Relaxed point defects in BaCaGa4O8 (Imm2)

Each is one defect in a periodic cell, named by the atoms that it adds and removes. Nearby atoms may have rearranged, and its site needn't be the most stable one. Unless it was free, the lattice is the bulk crystal's, which may come from another functional.

One Ba vacancy (Ba3Ca4Ga16O32, charge -2), relaxed in r2SCAN:
55
Lattice="8.2367 0 -5.1586 -8.2367 0 -5.1586 0 9.1856 -5.1586" pbc="T T T"
Ga -2.372 7.656 -13.101
Ga 2.374 7.656 -13.1
O -1.647 6.098 -12.391
O 1.649 6.1 -12.389
O -1.683 9.18 -12.349
O 1.684 9.179 -12.349
Ca -4.117 9.18 -10.69
Ca 4.112 9.18 -10.689
Ga -1.7 2.993 -10.53
Ga 1.699 2.995 -10.527
Ga -1.711 6.104 -10.541
Ga 1.712 6.104 -10.538
Ba -0.001 9.181 -10.09
O -2.549 4.568 -9.982
O 2.547 4.569 -9.977
O -0.002 3.23 -9.902
O -0.001 6.271 -9.842
O -5.701 7.614 -9.765
O -2.483 7.615 -9.819
O 2.48 7.619 -9.816
O 5.7 7.615 -9.765
Ca 0.002 4.637 -8.077
Ga -2.425 7.639 -7.968
Ga 2.427 7.637 -7.965
Ga -2.371 1.519 -7.942
Ga 2.371 1.518 -7.941
Ba -4.122 4.588 -7.698
Ba 4.114 4.589 -7.699
O -1.583 9.182 -7.524
O 1.595 9.181 -7.508
O -4.104 1.639 -7.265
O 4.106 1.635 -7.264
O -4.128 7.54 -7.265
O 4.132 7.536 -7.265
O -6.542 3.07 -7.225
O -1.647 3.076 -7.231
O 1.646 3.073 -7.229
O 6.538 3.071 -7.227
O -1.696 6.105 -7.229
O 1.696 6.105 -7.227
Ga -1.712 3.07 -5.38
Ga 1.71 3.07 -5.378
Ga -1.699 6.183 -5.374
Ga 1.699 6.181 -5.372
O -2.549 4.607 -4.825
O 2.546 4.606 -4.819
O -2.484 1.559 -4.659
O 2.478 1.556 -4.657
O -0.001 2.905 -4.681
O -0.001 5.942 -4.747
O -5.701 1.561 -4.605
O 5.699 1.561 -4.606
Ca 0.002 4.538 -2.918
Ga -2.427 1.539 -2.807
Ga 2.428 1.54 -2.805

One Ca vacancy (Ba4Ca3Ga16O32, charge -2), relaxed in r2SCAN:
55
Lattice="8.2367 0 -5.1586 -8.2367 0 -5.1586 0 9.1856 -5.1586" pbc="T T T"
Ga -2.359 7.637 -13.099
Ga 2.36 7.637 -13.1
O -1.674 6.1 -12.356
O 1.675 6.1 -12.357
Ca -4.117 9.184 -10.637
Ca 4.12 9.184 -10.637
Ga -1.703 3.061 -10.48
Ga 1.703 3.06 -10.481
Ga -1.702 6.122 -10.48
Ga 1.703 6.122 -10.48
Ba 0.001 0.008 -10.233
Ba 0 9.173 -10.235
O 0 2.718 -9.954
O -2.614 4.592 -10.04
O 2.616 4.591 -10.042
O 0.001 6.465 -9.951
O -5.814 7.668 -9.79
O -2.51 7.652 -9.789
O 2.51 7.652 -9.79
O 5.816 7.668 -9.79
Ga -2.437 1.513 -7.939
Ga 2.438 1.511 -7.939
Ga -2.436 7.673 -7.94
Ga 2.437 7.672 -7.941
Ba -4.083 4.594 -7.669
Ba 4.087 4.593 -7.664
O -1.53 0.003 -7.387
O 1.529 0.002 -7.391
O -1.529 9.181 -7.389
O 1.53 9.182 -7.389
O -4.165 1.507 -7.28
O 4.165 1.505 -7.28
O -4.165 7.674 -7.28
O 4.165 7.674 -7.28
O -6.561 3.083 -7.199
O -1.851 3.062 -7.202
O 1.85 3.06 -7.204
O 6.561 3.083 -7.199
O -1.849 6.124 -7.203
O 1.849 6.124 -7.204
Ga -1.704 3.062 -5.397
Ga 1.705 3.062 -5.398
Ga -1.703 6.124 -5.397
Ga 1.705 6.123 -5.398
O 0.001 2.954 -4.699
O -2.466 4.593 -4.699
O 2.47 4.592 -4.703
O 0.002 6.23 -4.698
O -5.727 1.531 -4.631
O -2.421 1.517 -4.632
O 2.421 1.516 -4.633
O 5.728 1.532 -4.63
Ca -0.001 4.592 -2.962
Ga -2.36 1.546 -2.783
Ga 2.361 1.546 -2.784

One Ca vacancy (Ba4Ca3Ga16O32, charge -1, atomic moments summing to 0.9 μB), relaxed in r2SCAN:
55
Lattice="8.2367 0 -5.1586 -8.2367 0 -5.1586 0 9.1856 -5.1586" pbc="T T T"
Ga -2.349 7.632 -13.097
Ga 2.35 7.633 -13.098
O -1.525 9.182 -12.545
O 1.523 9.184 -12.547
O 1.672 6.099 -12.351
O -1.672 6.099 -12.348
Ca 4.12 9.184 -10.62
Ga -1.709 3.068 -10.474
Ga 1.71 3.068 -10.476
Ga -1.708 6.113 -10.473
Ga 1.711 6.113 -10.476
Ba 0 0.015 -10.236
Ba 0.001 9.17 -10.233
O -2.628 4.591 -10.035
O 2.629 4.59 -10.037
O 0.001 2.751 -9.931
O 0.002 6.431 -9.93
O -5.808 7.665 -9.786
O -2.499 7.655 -9.798
O 2.499 7.656 -9.8
O 5.807 7.663 -9.784
Ga -2.433 1.492 -7.953
Ga 2.433 1.492 -7.954
Ga -2.433 7.691 -7.955
Ga 2.433 7.693 -7.958
Ba -4.103 4.595 -7.682
Ba 4.108 4.59 -7.687
O -4.16 1.476 -7.288
O 4.16 1.479 -7.289
O -4.161 7.703 -7.289
O 4.159 7.703 -7.288
O -6.563 3.084 -7.193
O -1.879 3.054 -7.203
O 1.88 3.054 -7.204
O 6.564 3.084 -7.191
O -1.874 6.132 -7.204
O 1.88 6.132 -7.204
Ca -4.118 -0.001 -5.457
Ga -1.709 3.06 -5.39
Ga 1.711 3.059 -5.39
Ga -1.708 6.126 -5.391
Ga 1.71 6.126 -5.389
O 0.001 2.946 -4.715
O -2.461 4.594 -4.701
O 2.464 4.593 -4.704
O 0.001 6.238 -4.712
O -5.738 1.527 -4.639
O -2.429 1.521 -4.628
O 2.43 1.52 -4.629
O 5.738 1.527 -4.638
Ca -0.001 4.591 -2.963
Ga -2.35 1.551 -2.782
Ga 2.351 1.551 -2.784
O -1.525 0.001 -2.229
O 1.525 0.002 -2.231

One Ga vacancy (Ba4Ca4Ga15O32, charge -3), relaxed in r2SCAN:
55
Lattice="8.2367 0 -5.1586 -8.2367 0 -5.1586 0 9.1856 -5.1586" pbc="T T T"
O -1.578 9.172 -12.543
O -1.648 6.104 -12.363
O 1.64 6.144 -12.399
Ga -1.683 3.032 -10.515
Ga 1.783 3.034 -10.468
Ga -1.659 6.129 -10.519
Ga 1.721 6.105 -10.547
Ba 0.033 0.014 -10.26
O 2.648 4.601 -10.08
O 0.026 2.919 -9.878
O -2.457 4.577 -9.913
O 0.033 6.08 -9.824
O -2.443 7.645 -9.813
O 2.437 7.626 -9.805
O 5.822 7.669 -9.794
O -5.907 7.763 -9.815
Ca 0.013 4.524 -8.02
Ga -5.856 7.667 -7.976
Ga -2.398 7.657 -7.968
Ga 2.371 7.669 -7.96
Ga -2.424 1.531 -7.926
Ga 2.384 1.601 -7.914
Ga 5.835 7.614 -7.941
Ba -4.171 4.576 -7.698
O 1.723 3.211 -7.567
O 1.566 0.022 -7.389
O 4.125 1.54 -7.269
O -4.127 1.635 -7.252
O -4.13 7.584 -7.316
O 4.107 7.599 -7.297
O -6.554 3.049 -7.18
O -1.691 3.057 -7.194
O 6.52 3.064 -7.195
Ba 3.929 4.495 -7.237
O -1.691 6.131 -7.212
O 1.61 6.176 -7.198
Ca -4.185 0.006 -5.538
Ca 4.111 0.008 -5.501
Ga -1.737 6.103 -5.358
Ga -1.765 3.056 -5.318
Ga 1.737 6.1 -5.329
Ba 0.169 0.328 -5.129
O -2.618 4.608 -4.8
O 2.871 4.861 -4.763
O -2.605 1.51 -4.662
O -0.012 6.136 -4.703
O 2.538 1.28 -4.628
O -5.789 1.453 -4.642
O 5.816 1.505 -4.622
O -0.153 2.84 -4.559
Ca 0.049 4.445 -3.027
Ga 2.403 1.57 -2.885
Ga -2.417 1.548 -2.833
O -1.567 0.012 -2.237
O 1.604 0.023 -2.149

One Ga vacancy (Ba4Ca4Ga15O32, charge -2, atomic moments summing to 0.8 μB), loosely relaxed in r2SCAN:
55
Lattice="8.2367 0 -5.1586 -8.2367 0 -5.1586 0 9.1856 -5.1586" pbc="T T T"
Ga -2.395 7.629 -13.094
O -1.655 6.108 -12.367
O 1.662 6.121 -12.406
Ca 4.144 9.18 -10.667
Ga 1.718 6.12 -10.551
Ga 1.765 3.039 -10.46
Ga -1.716 3.052 -10.51
Ga -1.676 6.135 -10.522
Ba 0.031 0.022 -10.243
O 2.634 4.61 -10.058
O 0.005 2.943 -9.882
O -2.502 4.6 -9.906
O 0.025 6.103 -9.841
O -5.851 7.673 -9.82
O -2.434 7.662 -9.807
O 2.43 7.656 -9.812
O 5.844 7.671 -9.789
Ca 0.005 4.535 -8.04
Ga -5.845 7.657 -7.97
Ga -2.389 7.653 -7.961
Ga 2.38 7.678 -7.963
Ga -2.418 1.544 -7.92
Ga 2.373 1.597 -7.903
O 1.724 3.218 -7.55
Ba -4.123 4.567 -7.607
Ba 3.978 4.512 -7.493
O -1.584 -0.001 -7.366
O 1.556 0.007 -7.406
O 4.113 1.54 -7.26
O -4.128 1.647 -7.252
O -4.121 7.576 -7.308
O 4.11 7.599 -7.299
O -6.549 3.07 -7.173
O -1.693 3.071 -7.179
O 6.504 3.068 -7.193
O -1.685 6.123 -7.206
O 1.629 6.165 -7.226
Ca -4.164 0.011 -5.532
Ga -1.728 6.105 -5.354
Ga 1.711 6.072 -5.375
Ga -1.749 3.061 -5.31
Ba 0.123 0.301 -5.137
O -2.613 4.608 -4.786
O 2.809 4.734 -4.823
O -0.001 6.095 -4.701
O 2.529 1.308 -4.618
O -5.795 1.458 -4.635
O -2.571 1.515 -4.644
O 5.807 1.515 -4.614
O -0.124 2.861 -4.553
Ca 0.017 4.462 -2.973
Ga -2.424 1.536 -2.807
Ga 2.395 1.581 -2.85
O -1.57 0.007 -2.209
O 1.604 0.028 -2.157

One interstitial O atom (Ba4Ca4Ga16O33, charge -2), loosely relaxed in r2SCAN:
57
Lattice="8.2367 0 -5.1586 -8.2367 0 -5.1586 0 9.1856 -5.1586" pbc="T T T"
O -1.576 9.154 -12.58
O 1.561 9.157 -12.58
O -1.68 6.096 -12.368
O 1.671 6.099 -12.364
Ca -4.127 9.181 -10.701
Ca 4.111 9.185 -10.7
Ga -1.732 3.056 -10.523
Ga 1.712 3.054 -10.52
Ga -1.73 6.128 -10.523
Ga 1.713 6.129 -10.52
Ba -0.009 0.06 -10.299
Ba -0.008 9.124 -10.298
O -2.598 4.593 -9.974
O 2.571 4.591 -9.965
O -0.01 3.018 -9.855
O -0.009 6.165 -9.854
O -5.745 7.588 -9.889
O 5.723 7.592 -9.888
O -2.439 7.674 -9.803
O 2.424 7.673 -9.797
Ga -5.888 7.608 -8.056
Ga 5.874 7.606 -8.055
Ca -0.008 4.589 -8.008
Ga -2.437 1.511 -7.939
Ga 2.424 1.514 -7.936
Ga -2.436 7.669 -7.939
Ga 2.423 7.665 -7.934
Ba -4.119 4.59 -7.632
Ba 4.11 4.589 -7.648
O -4.174 1.563 -7.334
O 4.159 1.576 -7.328
O -4.174 7.619 -7.335
O 4.16 7.604 -7.33
O -1.724 3.038 -7.227
O 1.706 3.04 -7.221
O -6.567 3.082 -7.205
O 6.555 3.086 -7.209
O -1.723 6.142 -7.227
O 1.708 6.136 -7.222
O -0.018 4.589 -5.722
Ga -1.527 3.131 -5.359
Ga 1.497 3.128 -5.356
Ga -1.524 6.048 -5.359
Ga 1.497 6.048 -5.357
O -2.517 1.588 -4.728
O 2.49 1.588 -4.727
O -2.468 4.59 -4.65
O -5.814 1.509 -4.641
O 5.796 1.51 -4.644
O 2.415 4.588 -4.618
O -0.016 2.454 -4.424
O -0.013 6.726 -4.424
Ca 0.005 4.589 -3.023
Ga -2.364 1.574 -2.894
Ga 2.348 1.571 -2.893
O -1.576 0.026 -2.263
O 1.562 0.022 -2.259

One interstitial O atom (Ba4Ca4Ga16O33, charge -1, atomic moments summing to 0.9 μB), loosely relaxed in r2SCAN:
57
Lattice="8.2367 0 -5.1586 -8.2367 0 -5.1586 0 9.1856 -5.1586" pbc="T T T"
O -1.575 9.174 -12.567
O 1.565 9.175 -12.559
O -1.663 6.107 -12.389
O 1.647 6.11 -12.384
Ca -4.128 9.183 -10.691
Ca 4.108 9.182 -10.691
Ga -1.724 3.062 -10.536
Ga 1.701 3.061 -10.533
Ga -1.723 6.116 -10.538
Ga 1.7 6.117 -10.533
Ba -0.011 0.058 -10.297
Ba -0.01 9.122 -10.293
O -2.603 4.59 -9.995
O 2.574 4.589 -9.988
O -0.012 3.018 -9.845
O -0.012 6.16 -9.846
O -5.742 7.628 -9.841
O 5.722 7.626 -9.844
O -2.439 7.661 -9.813
O 2.417 7.661 -9.808
Ga -2.426 1.526 -7.953
Ca -0.008 4.59 -8.007
Ga -5.865 7.631 -8.002
Ga 5.851 7.63 -8.006
Ga -2.428 7.655 -7.956
Ga 2.414 7.653 -7.952
Ga 2.412 1.528 -7.95
Ba 4.118 4.59 -7.659
Ba -4.133 4.59 -7.646
O -4.149 1.582 -7.305
O 4.136 1.585 -7.304
O -4.151 7.6 -7.307
O 4.138 7.597 -7.307
O -6.589 3.069 -7.225
O -1.722 3.06 -7.222
O 1.707 3.061 -7.216
O 6.573 3.073 -7.228
O -1.723 6.122 -7.224
O 1.709 6.119 -7.219
O -0.015 4.591 -5.595
Ga -1.652 3.088 -5.363
Ga 1.632 3.086 -5.358
Ga -1.652 6.093 -5.365
Ga 1.632 6.094 -5.361
O 5.798 1.518 -4.651
O -2.516 1.554 -4.684
O 2.494 1.551 -4.681
O -2.523 4.591 -4.694
O 2.484 4.591 -4.671
O -5.82 1.518 -4.648
O -0.011 2.547 -4.58
O -0.01 6.633 -4.581
Ca -0.001 4.589 -3.04
Ga 2.375 1.549 -2.843
Ga -2.389 1.551 -2.845
O -1.577 0.007 -2.25
O 1.567 0.005 -2.241

One interstitial Ba atom (Ba5Ca4Ga16O32, charge +2), loosely relaxed in r2SCAN:
57
Lattice="8.2367 0 -5.1586 -8.2367 0 -5.1586 0 9.1856 -5.1586" pbc="T T T"
Ga 2.403 7.666 -13.093
O 1.7 6.106 -12.388
O -1.635 6.192 -12.42
Ca 4.155 9.16 -10.797
Ga 1.296 3.045 -10.575
Ga -1.647 6.208 -10.59
Ca -4.093 8.948 -10.633
Ga -1.858 3.041 -10.525
Ga 1.718 6.142 -10.541
Ba 0.144 9.147 -10.263
Ba 8.158 9.144 -10.26
O -2.596 4.683 -10.153
O 0.012 6.31 -9.86
O 2.165 4.525 -9.774
O 2.551 7.626 -9.85
O 5.749 7.626 -9.848
O -5.783 7.683 -9.779
O -2.393 7.688 -9.78
O -0.238 2.933 -9.683
Ca 0.101 4.685 -8.128
Ba -4.085 4.867 -8.13
Ga 2.334 1.605 -8.002
Ga 2.436 7.705 -8.01
Ga 5.859 7.706 -8.009
Ga -2.382 1.537 -7.945
Ga -2.341 7.667 -7.936
O 4.15 1.94 -7.738
O -1.433 0.024 -7.511
O -4.088 7.503 -7.364
Ba 4.153 4.787 -7.344
O 1.695 6.191 -7.265
O 4.148 7.579 -7.285
O 1.805 0.046 -7.217
O -4.084 1.39 -7.189
O -6.388 3.128 -7.168
O -1.774 3.129 -7.165
O 1.571 3.051 -7.17
O 6.725 3.053 -7.168
O -1.637 6.108 -7.229
Ga -1.227 3.046 -5.41
Ga 1.926 3.04 -5.37
Ga -1.653 6.144 -5.383
Ga 1.709 6.204 -5.435
Ba -4.082 3.136 -5.306
O 2.669 4.683 -5.005
O -6.052 1.521 -4.698
O -2.114 1.523 -4.694
O 0.052 6.306 -4.702
O 2.683 1.558 -4.625
O 5.618 1.562 -4.619
O -2.096 4.527 -4.611
O 0.309 2.941 -4.521
Ca -0.043 4.689 -2.967
Ga 2.45 1.535 -2.792
Ga -2.27 1.604 -2.841
O 1.5 0.026 -2.347
O -1.754 0.045 -2.045

One interstitial Ca atom (Ba4Ca5Ga16O32, charge +2), loosely relaxed in r2SCAN:
57
Lattice="8.2367 0 -5.1586 -8.2367 0 -5.1586 0 9.1856 -5.1586" pbc="T T T"
Ga -2.303 7.632 -13.02
Ga 2.277 7.635 -13.012
O -1.527 6.135 -12.285
O 1.509 6.136 -12.272
Ga -1.742 3.067 -10.528
Ga 1.71 3.068 -10.521
Ga -1.699 6.144 -10.438
Ga 1.662 6.147 -10.425
O -2.555 4.603 -9.933
O 2.502 4.604 -9.903
Ba -0.015 0.142 -9.826
O -0.018 2.982 -9.845
O -2.488 7.692 -9.788
O 2.445 7.697 -9.775
O -5.756 7.673 -9.688
O 5.717 7.671 -9.694
O -0.022 6.289 -9.587
Ca -0.008 4.344 -8.046
Ga -2.728 7.667 -7.981
Ga 2.7 7.663 -7.97
Ga -2.484 1.544 -7.94
Ga 2.464 1.547 -7.933
Ba -4.198 4.554 -7.64
Ba 4.176 4.554 -7.645
Ca -0.012 7.451 -7.497
O -1.519 0.054 -7.429
O 1.494 0.058 -7.423
O -1.623 9.072 -7.373
O -4.185 1.502 -7.274
O 4.164 1.513 -7.266
O 1.608 9.071 -7.344
O -6.606 3.046 -7.206
O 6.586 3.048 -7.215
O -1.767 3.075 -7.192
O 1.743 3.075 -7.181
O 1.827 6.146 -7.23
O -1.855 6.15 -7.24
O -4.283 7.539 -7.11
O 4.26 7.525 -7.11
Ca -4.152 0.038 -5.446
Ca 4.118 0.042 -5.442
Ga -1.845 6.182 -5.36
Ga 1.806 6.183 -5.352
Ba -0.02 0.12 -5.265
Ga -1.761 3.074 -5.341
Ga 1.721 3.073 -5.333
O -0.02 6.477 -5.098
O -0.022 3.051 -4.745
O -2.521 4.622 -4.711
O 2.45 4.623 -4.67
O -2.426 1.513 -4.62
O 2.384 1.51 -4.614
O 5.76 1.549 -4.627
O -5.792 1.551 -4.619
Ca -0.001 4.571 -2.945
Ga -2.351 1.506 -2.772
Ga 2.327 1.503 -2.766

One interstitial Ga atom (Ba4Ca4Ga17O32, charge +3), loosely relaxed in r2SCAN:
57
Lattice="8.2367 0 -5.1586 -8.2367 0 -5.1586 0 9.1856 -5.1586" pbc="T T T"
Ga -2.363 7.585 -13.016
Ga 2.361 7.582 -13.016
O -1.54 6.133 -12.217
O 1.534 6.134 -12.217
Ga -1.718 3.045 -10.55
Ga 1.717 3.045 -10.551
Ca -4.092 9.181 -10.551
Ca 4.09 9.179 -10.551
Ga -1.688 6.259 -10.389
Ga 1.685 6.258 -10.389
Ba 0 0.043 -9.861
O -0.001 2.76 -9.935
O -2.119 4.629 -9.699
O 2.116 4.629 -9.697
O -5.777 7.682 -9.704
O -2.598 7.687 -9.703
O 2.597 7.686 -9.703
O 5.774 7.681 -9.703
O -0.001 6.753 -9.562
Ca 0.002 4.302 -8.186
Ga -2.596 1.443 -8.02
Ga 2.598 1.44 -8.02
Ga -2.712 7.801 -7.888
Ga 2.706 7.795 -7.888
Ba -4.116 4.647 -7.804
Ba 4.118 4.649 -7.806
Ga -0.002 7.561 -7.799
O 4.322 0.844 -7.598
O -4.319 0.858 -7.589
O -1.574 0.013 -7.463
O 1.575 0.012 -7.461
O -1.324 9.039 -7.525
O 1.325 9.039 -7.525
O -1.906 2.995 -7.293
O 1.914 2.993 -7.291
O -6.444 3.073 -7.246
O 6.439 3.073 -7.246
O -1.446 6.434 -7.203
O 1.441 6.432 -7.201
O -4.213 7.279 -7.061
O 4.209 7.284 -7.06
Ga -1.758 3.144 -5.451
Ba 0 0.231 -5.383
Ga 1.762 3.143 -5.449
Ga -1.703 6.208 -5.337
Ga 1.701 6.207 -5.336
O -2.654 4.68 -4.987
O 2.654 4.681 -4.985
O 0.002 3.247 -4.904
O -5.65 1.587 -4.702
O -2.332 1.565 -4.706
O 2.334 1.563 -4.704
O 5.647 1.587 -4.703
O -0.001 6.262 -4.619
Ga -2.226 1.473 -2.872
Ga 2.227 1.474 -2.87
Ca -0.001 4.627 -2.909

One interstitial Ga atom (Ba4Ca4Ga17O32, charge +1), loosely relaxed in r2SCAN:
57
Lattice="8.2367 0 -5.1586 -8.2367 0 -5.1586 0 9.1856 -5.1586" pbc="T T T"
Ba -0.027 9.158 -15.342
O -1.667 6.156 -12.365
O 1.6 6.163 -12.37
Ca -4.224 9.172 -10.736
Ca 4.173 9.172 -10.737
Ga -1.742 3.062 -10.55
Ga 1.693 3.064 -10.552
Ga -1.757 6.133 -10.518
Ga 1.707 6.136 -10.524
Ba -0.024 9.024 -10.501
O -2.611 4.586 -10.024
O 2.572 4.59 -10.043
O -0.024 3.025 -9.891
O -0.024 6.193 -9.867
O -5.796 7.658 -9.818
O -2.465 7.687 -9.802
O 2.411 7.689 -9.804
O 5.742 7.652 -9.816
Ca -0.03 4.609 -8.094
Ga -2.371 1.593 -7.958
Ga 2.32 1.596 -7.96
Ga -2.49 7.616 -7.963
Ga 2.432 7.62 -7.964
Ga 5.808 7.649 -7.982
Ga -5.865 7.65 -7.985
Ba -4.147 4.615 -7.686
Ba 4.092 4.619 -7.689
O -1.585 0.012 -7.462
O 1.535 0.016 -7.464
O -6.673 3.01 -7.282
O 6.622 3.011 -7.28
O -1.731 6.083 -7.267
O 1.675 6.085 -7.268
O -4.195 7.481 -7.271
O 4.137 7.487 -7.272
O -4.066 1.753 -7.245
O 4.015 1.753 -7.245
O -1.621 3.087 -7.182
O 1.572 3.092 -7.184
O -1.963 9.152 -7.118
O 1.905 9.158 -7.122
Ga 1.717 3.073 -5.351
Ga -1.761 6.152 -5.424
Ga 1.714 6.153 -5.425
Ga -1.761 3.069 -5.349
O 2.486 4.624 -4.754
O -0.024 6.32 -4.791
O -2.487 1.514 -4.656
O 2.436 1.514 -4.658
O -2.525 4.62 -4.747
O -5.813 1.559 -4.64
O 5.764 1.557 -4.639
O -0.022 3.129 -4.599
Ca -0.031 4.912 -2.996
Ga -0.024 1.914 -2.895
Ga -2.583 1.471 -2.816
Ga 2.535 1.473 -2.819

One interstitial Ga atom (Ba4Ca4Ga17O32, charge +2, atomic moments summing to 0.8 μB), loosely relaxed in r2SCAN:
57
Lattice="8.2367 0 -5.1586 -8.2367 0 -5.1586 0 9.1856 -5.1586" pbc="T T T"
Ba -0.025 9.146 -15.251
O -1.737 6.155 -12.406
O 1.683 6.157 -12.402
Ca -4.174 9.176 -10.68
Ca 4.125 9.173 -10.685
Ga -1.764 6.11 -10.558
Ga 1.714 6.109 -10.552
Ga -1.743 3.035 -10.512
Ga 1.689 3.031 -10.515
Ba -0.024 8.991 -10.508
O -2.638 4.564 -10.084
O 2.586 4.56 -10.085
O -0.026 2.981 -9.857
O -0.026 6.11 -9.932
O -5.78 7.661 -9.841
O -2.431 7.671 -9.828
O 2.38 7.67 -9.822
O 5.731 7.662 -9.841
Ca -0.025 4.607 -8.096
Ga -5.822 7.674 -8.003
Ga -2.406 7.653 -7.983
Ga 2.352 7.655 -7.977
Ga 5.766 7.673 -8.003
Ga -2.37 1.585 -7.93
Ga 2.315 1.589 -7.929
Ba -4.117 4.642 -7.711
Ba 4.067 4.64 -7.719
O -1.576 0.004 -7.46
O 1.524 0.006 -7.46
O -6.749 2.913 -7.261
O 6.699 2.915 -7.257
O -1.744 6.083 -7.275
O 1.696 6.081 -7.273
O -4.127 7.675 -7.327
O 4.074 7.679 -7.323
O -4.06 1.765 -7.185
O 4.007 1.765 -7.186
O -1.611 3.082 -7.159
O 1.559 3.083 -7.155
Ga -1.758 6.162 -5.431
Ga 1.717 6.157 -5.428
Ga -1.77 3.06 -5.334
Ga 1.719 3.059 -5.329
O -0.022 6.315 -4.807
O -2.466 4.622 -4.707
O 2.421 4.619 -4.701
O -5.799 1.539 -4.613
O -2.5 1.519 -4.626
O 2.446 1.514 -4.628
O 5.743 1.541 -4.614
O -0.026 3.003 -4.528
Ca -0.027 4.957 -3.004
Ga -2.637 1.462 -2.802
Ga 2.588 1.458 -2.805
Ga -0.025 1.982 -2.847
O -1.719 0.024 -2.104
O 1.663 0.027 -2.1

O in place of one Ba atom (Ba3Ca4Ga16O33, charge -2), loosely relaxed in r2SCAN:
56
Lattice="8.2367 0 -5.1586 -8.2367 0 -5.1586 0 9.1856 -5.1586" pbc="T T T"
Ga 2.372 7.654 -13.106
Ga -2.376 7.644 -13.034
O 1.637 6.111 -12.377
O -1.628 6.111 -12.319
O -1.679 9.181 -12.331
Ca -4.106 9.184 -10.659
Ca 4.211 9.151 -10.664
Ga -1.694 3.016 -10.496
Ga 1.725 3.006 -10.542
Ga -1.685 6.126 -10.471
Ga 1.738 6.115 -10.528
O 2.584 4.577 -9.992
O 0.024 3.247 -9.917
O -2.526 4.59 -9.936
O 0.036 6.284 -9.805
O -5.688 7.63 -9.766
O 2.503 7.632 -9.809
O 5.616 7.509 -9.67
O -2.453 7.635 -9.732
Ca 0.03 4.627 -8.073
Ga 2.434 7.656 -7.957
Ga -2.375 1.522 -7.912
Ga 2.394 1.517 -7.948
Ga -2.41 7.588 -7.877
Ba -4.108 4.577 -7.699
Ba 4.128 4.667 -7.689
O 4.145 1.538 -7.286
O -4.143 7.512 -7.266
O 1.663 0.001 -7.235
O -4.105 1.63 -7.236
O -6.532 3.08 -7.239
O -1.608 3.069 -7.235
O 1.709 3.082 -7.224
O 6.522 3.122 -7.197
O -1.703 6.01 -7.211
O 1.7 6.116 -7.231
O 4.121 7.534 -7.205
O -1.72 8.747 -6.441
Ga -1.655 3.104 -5.395
Ga 1.759 3.086 -5.369
Ga -1.671 6.197 -5.356
Ga 1.715 6.201 -5.376
Ba 0.077 0 -5.026
O -2.483 4.604 -4.763
O 2.587 4.632 -4.837
O -2.462 1.596 -4.704
O 2.513 1.56 -4.662
O 0.044 2.924 -4.681
O 0.026 5.981 -4.721
O -5.667 1.585 -4.607
O 5.67 1.62 -4.562
Ga -2.443 1.67 -2.877
Ca -0.003 4.564 -2.905
Ga 2.44 1.543 -2.809
O -1.384 0.151 -2.672
O 1.594 0.008 -2.353

O in place of one Ba atom (Ba3Ca4Ga16O33, charge -4), loosely relaxed in r2SCAN:
56
Lattice="8.2367 0 -5.1586 -8.2367 0 -5.1586 0 9.1856 -5.1586" pbc="T T T"
Ga -2.266 7.815 -13.281
O -1.4 6.285 -12.523
O 1.781 6.105 -12.362
Ga -1.629 6.344 -10.699
Ga -1.802 3.232 -10.603
Ga 1.676 3.006 -10.512
Ga 1.765 6.159 -10.522
O -2.62 4.879 -10.307
O -0.071 3.267 -9.991
O 0.034 6.327 -9.867
O 2.386 4.589 -9.809
O -5.658 7.581 -9.753
O -2.408 7.704 -9.75
O 2.465 7.686 -9.767
O -3.023 2.349 -9.624
O 5.216 6.842 -9.624
Ga -2.267 1.376 -8.122
Ca 0.164 4.628 -8.134
Ga 2.479 1.518 -7.924
Ba -3.904 4.391 -7.941
Ba 4.332 4.797 -7.938
Ga -5.754 7.672 -7.924
Ga -2.338 7.656 -7.924
Ga 2.532 7.663 -7.909
O -1.399 2.904 -7.363
O 1.678 0.001 -7.26
O 6.589 3.136 -7.303
O -1.644 6.053 -7.303
O 4.194 1.534 -7.235
O -4 1.635 -7.246
O -6.468 3.069 -7.199
O 1.781 3.085 -7.201
O 1.767 6.123 -7.199
O -4.041 7.649 -7.234
O 4.237 7.554 -7.247
O -1.762 0.002 -6.843
Ca -3.932 0.002 -5.572
Ga -1.631 2.85 -5.539
Ca 4.27 0.001 -5.412
Ga 1.765 3.033 -5.361
Ga -1.799 5.96 -5.444
Ga 1.677 6.187 -5.353
O -2.622 4.314 -5.15
Ba 0.064 0.003 -4.898
O -0.069 5.925 -4.83
O 0.033 2.866 -4.708
O 2.389 4.604 -4.653
O -2.407 1.487 -4.592
O 2.464 1.503 -4.611
O -5.658 1.613 -4.594
O 6.229 0.003 -4.222
Ca 0.163 4.562 -2.974
Ga -2.34 1.533 -2.765
Ga 2.533 1.53 -2.753
O -1.463 0.002 -2.294
O 1.698 0.004 -2.237
